Relaxed structures: TaNb9

Films of TaNb9 with (101) faces were cut to different thicknesses. Each has the bulk's composition, and bare surfaces. Indices refer to the conventional cell of the ordered crystal (P4/mmm). On the cubic axes of the simpler crystal in which Nb and Ta aren't told apart, (101) is of the type {510}. The in-plane lattice was held at the bulk's, and all atoms relaxed.

TaNb9 (P4/mmm), relaxed in r2SCAN+D3(BJ):
{"group": "P4/mmm", "cell": {"a": 3.284, "c": 16.389}, "sites": [["Nb", "1d", 0.5, 0.5, 0.5], ["Nb", "2g", 0, 0, 0.1999], ["Nb", "2g", 0, 0, 0.4001], ["Nb", "2h", 0.5, 0.5, 0.1007], ["Nb", "2h", 0.5, 0.5, 0.3001], ["Ta", "1a", 0, 0, 0]]}

The (101) surface of TaNb9 (P4/mmm), 6.4 Å film, relaxed in r2SCAN:
20
Lattice="16.8016 0 0 0 3.3052 0 0 0 18.7701" pbc="T T F"
Nb 9.664 0 6.698
Nb 1.322 1.653 6.687
Nb 12.95 0 7.229
Nb 4.53 1.653 7.239
Nb 7.824 1.653 7.74
Ta 16.246 0 7.786
Nb 2.55 0 8.472
Nb 10.948 1.653 8.451
Nb 5.825 0 9.005
Nb 14.219 1.653 8.991
Nb 9.042 0 9.765
Nb 0.648 1.653 9.779
Nb 12.316 0 10.298
Nb 3.918 1.653 10.319
Ta 15.422 0 10.984
Nb 7.043 1.653 11.03
Nb 1.917 0 11.541
Nb 10.336 1.653 11.531
Nb 5.203 0 12.073
Nb 13.545 1.653 12.083

The (101) surface of TaNb9 (P4/mmm), 6.4 Å film, relaxed in PBEsol:
20
Lattice="16.6827 0 0 0 3.2688 0 0 0 18.7701" pbc="T T F"
Nb 9.622 0 6.732
Nb 1.344 1.634 6.707
Nb 12.904 0 7.25
Nb 4.527 1.634 7.249
Nb 7.774 1.634 7.75
Ta 16.129 0 7.776
Nb 2.547 0 8.473
Nb 10.885 1.634 8.462
Nb 5.787 0 9.013
Nb 14.123 1.634 9.014
Nb 8.974 0 9.757
Nb 0.638 1.634 9.756
Nb 12.214 0 10.297
Nb 3.877 1.634 10.308
Ta 15.315 0 10.994
Nb 6.987 1.634 11.02
Nb 1.857 0 11.52
Nb 10.234 1.634 11.521
Nb 5.139 0 12.038
Nb 13.417 1.634 12.063

The (101) surface of TaNb9 (P4/mmm), 6.4 Å film, relaxed in r2SCAN+D3(BJ):
20
Lattice="16.7159 0 0 0 3.2839 0 0 0 18.7701" pbc="T T F"
Nb 9.622 0 6.686
Nb 1.344 1.642 6.674
Nb 12.901 0 7.219
Nb 4.516 1.642 7.225
Nb 7.776 1.642 7.731
Ta 16.163 0 7.771
Nb 10.893 1.642 8.447
Nb 2.543 0 8.477
Nb 5.797 0 9.012
Nb 14.151 1.642 8.999
Nb 8.993 0 9.758
Nb 0.64 1.642 9.771
Nb 12.248 0 10.294
Nb 3.897 1.642 10.323
Ta 15.344 0 10.999
Nb 7.015 1.642 11.039
Nb 10.275 1.642 11.545
Nb 1.89 0 11.551
Nb 5.168 0 12.084
Nb 13.446 1.642 12.096

The (101) surface of TaNb9 (P4/mmm), 9.6 Å film, relaxed in r2SCAN:
30
Lattice="16.8016 0 0 0 3.3052 0 0 0 21.9755" pbc="T T F"
Nb 9.817 0 6.684
Nb 1.435 1.653 6.665
Nb 13.076 0 7.3
Nb 4.667 1.653 7.295
Ta 16.314 0 7.75
Nb 7.922 1.653 7.701
Nb 2.641 0 8.415
Nb 11.038 1.653 8.437
Nb 5.912 0 8.984
Nb 14.304 1.653 8.993
Nb 9.105 0 9.697
Nb 0.717 1.653 9.686
Nb 12.32 0 10.289
Nb 3.922 1.653 10.279
Ta 15.511 0 10.988
Nb 7.111 1.653 10.988
Nb 1.901 0 11.687
Nb 10.299 1.653 11.697
Nb 5.116 0 12.278
Nb 13.505 1.653 12.29
Nb 8.31 0 12.991
Nb 16.719 1.653 12.983
Nb 3.183 1.653 13.538
Nb 11.581 0 13.56
Ta 14.709 0 14.226
Nb 6.299 1.653 14.274
Nb 1.145 0 14.675
Nb 9.555 1.653 14.681
Nb 4.405 0 15.292
Nb 12.787 1.653 15.31

The (101) surface of TaNb9 (P4/mmm), 9.6 Å film, relaxed in PBEsol:
30
Lattice="16.6827 0 0 0 3.2688 0 0 0 21.9755" pbc="T T F"
Nb 9.741 0 6.724
Nb 1.431 1.634 6.698
Nb 12.97 0 7.329
Nb 4.627 1.634 7.319
Nb 7.862 1.634 7.739
Ta 16.196 0 7.772
Nb 2.628 0 8.446
Nb 10.963 1.634 8.471
Nb 5.872 0 9
Nb 14.202 1.634 9.008
Nb 9.042 0 9.714
Nb 0.712 1.634 9.696
Nb 12.238 0 10.299
Nb 3.898 1.634 10.285
Ta 15.402 0 10.988
Nb 7.06 1.634 10.988
Nb 1.883 0 11.676
Nb 10.222 1.634 11.69
Nb 5.079 0 12.261
Nb 13.409 1.634 12.28
Nb 8.249 0 12.975
Nb 16.601 1.634 12.968
Nb 11.492 0 13.529
Nb 3.157 1.634 13.505
Ta 14.607 0 14.203
Nb 6.259 1.634 14.236
Nb 1.151 0 14.647
Nb 9.494 1.634 14.657
Nb 4.38 0 15.251
Nb 12.69 1.634 15.277

The (101) surface of TaNb9 (P4/mmm), 9.6 Å film, relaxed in r2SCAN+D3(BJ):
30
Lattice="16.7159 0 0 0 3.2839 0 0 0 21.9755" pbc="T T F"
Nb 9.775 0 6.681
Nb 1.437 1.642 6.658
Nb 13.018 0 7.294
Nb 4.648 1.642 7.285
Ta 16.224 0 7.741
Nb 7.873 1.642 7.699
Nb 2.627 0 8.42
Nb 10.981 1.642 8.443
Nb 5.881 0 8.99
Nb 14.229 1.642 8.999
Nb 9.057 0 9.698
Nb 0.712 1.642 9.684
Nb 12.256 0 10.293
Nb 3.902 1.642 10.281
Ta 15.432 0 10.988
Nb 7.074 1.642 10.988
Nb 1.892 0 11.682
Nb 10.246 1.642 11.694
Nb 5.091 0 12.278
Nb 13.437 1.642 12.291
Nb 8.268 0 12.986
Nb 16.636 1.642 12.976
Nb 3.168 1.642 13.533
Nb 11.522 0 13.555
Ta 14.641 0 14.234
Nb 6.275 1.642 14.276
Nb 1.131 0 14.682
Nb 9.501 1.642 14.69
Nb 4.374 0 15.295
Nb 12.712 1.642 15.317

The (101) surface of TaNb9 (P4/mmm), 12.8 Å film, relaxed in r2SCAN:
40
Lattice="16.8016 0 0 0 3.3052 0 0 0 25.181" pbc="T T F"
Nb 9.772 0 6.669
Nb 1.396 1.653 6.669
Nb 13.017 0 7.29
Nb 4.612 1.653 7.28
Ta 16.258 0 7.736
Nb 7.858 1.653 7.674
Nb 2.606 0 8.392
Nb 10.998 1.653 8.401
Nb 5.887 0 8.963
Nb 14.271 1.653 8.972
Nb 9.096 0 9.681
Nb 0.703 1.653 9.685
Nb 12.303 0 10.295
Nb 3.912 1.653 10.29
Ta 15.506 0 10.962
Nb 7.118 1.653 10.958
Nb 1.94 0 11.677
Nb 10.335 1.653 11.685
Nb 5.187 0 12.267
Nb 13.575 1.653 12.281
Nb 8.389 0 12.914
Nb 0.001 1.653 12.9
Nb 11.636 0 13.504
Nb 3.241 1.653 13.496
Ta 14.872 0 14.219
Nb 6.458 1.653 14.223
Nb 1.273 0 14.886
Nb 9.665 1.653 14.891
Nb 4.48 0 15.5
Nb 12.874 1.653 15.496
Nb 7.689 0 16.218
Nb 16.107 1.653 16.209
Nb 10.971 0 16.789
Nb 2.578 1.653 16.78
Ta 14.12 0 17.445
Nb 5.719 1.653 17.507
Nb 0.56 0 17.891
Nb 8.965 1.653 17.901
Nb 3.805 0 18.512
Nb 12.18 1.653 18.512

The (101) surface of TaNb9 (P4/mmm), 12.8 Å film, relaxed in PBEsol:
40
Lattice="16.6827 0 0 0 3.2688 0 0 0 25.181" pbc="T T F"
Nb 9.705 0 6.717
Nb 1.399 1.634 6.708
Nb 12.915 0 7.336
Nb 4.57 1.634 7.323
Nb 7.811 1.634 7.722
Ta 16.15 0 7.762
Nb 2.598 0 8.439
Nb 10.929 1.634 8.451
Nb 5.853 0 8.995
Nb 14.18 1.634 9.003
Nb 9.038 0 9.706
Nb 0.702 1.634 9.703
Nb 12.225 0 10.321
Nb 3.892 1.634 10.313
Ta 15.403 0 10.979
Nb 7.072 1.634 10.973
Nb 1.923 0 11.682
Nb 10.258 1.634 11.695
Nb 5.151 0 12.265
Nb 13.478 1.634 12.279
Nb 8.33 0 12.916
Nb 0.002 1.634 12.902
Nb 11.557 0 13.499
Nb 3.222 1.634 13.486
Ta 14.76 0 14.202
Nb 6.409 1.634 14.208
Nb 1.255 0 14.86
Nb 9.589 1.634 14.868
Nb 4.443 0 15.475
Nb 12.778 1.634 15.478
Nb 7.627 0 16.186
Nb 15.983 1.634 16.177
Nb 10.883 0 16.742
Nb 2.551 1.634 16.73
Ta 14.013 0 17.419
Nb 5.669 1.634 17.459
Nb 0.565 0 17.845
Nb 8.911 1.634 17.858
Nb 3.775 0 18.464
Nb 12.081 1.634 18.473

The (101) surface of TaNb9 (P4/mmm), 12.8 Å film, relaxed in r2SCAN+D3(BJ):
40
Lattice="16.7159 0 0 0 3.2839 0 0 0 25.181" pbc="T T F"
Nb 9.728 0 6.676
Nb 1.398 1.642 6.674
Nb 12.954 0 7.29
Nb 4.594 1.642 7.281
Ta 16.167 0 7.738
Nb 7.809 1.642 7.682
Nb 2.593 0 8.407
Nb 10.941 1.642 8.417
Nb 5.857 0 8.978
Nb 14.197 1.642 8.987
Nb 9.048 0 9.692
Nb 0.698 1.642 9.694
Nb 12.238 0 10.304
Nb 3.89 1.642 10.299
Ta 15.427 0 10.968
Nb 7.083 1.642 10.964
Nb 1.929 0 11.678
Nb 10.281 1.642 11.687
Nb 5.161 0 12.268
Nb 13.504 1.642 12.281
Nb 8.347 0 12.913
Nb 0.003 1.642 12.9
Nb 11.578 0 13.503
Nb 3.226 1.642 13.494
Ta 14.796 0 14.213
Nb 6.424 1.642 14.217
Nb 1.269 0 14.877
Nb 9.617 1.642 14.882
Nb 4.459 0 15.489
Nb 12.809 1.642 15.487
Nb 7.65 0 16.203
Nb 16.026 1.642 16.194
Nb 10.914 0 16.774
Nb 2.567 1.642 16.764
Ta 14.056 0 17.443
Nb 5.699 1.642 17.499
Nb 0.553 0 17.891
Nb 8.913 1.642 17.9
Nb 3.779 0 18.505
Nb 12.11 1.642 18.507
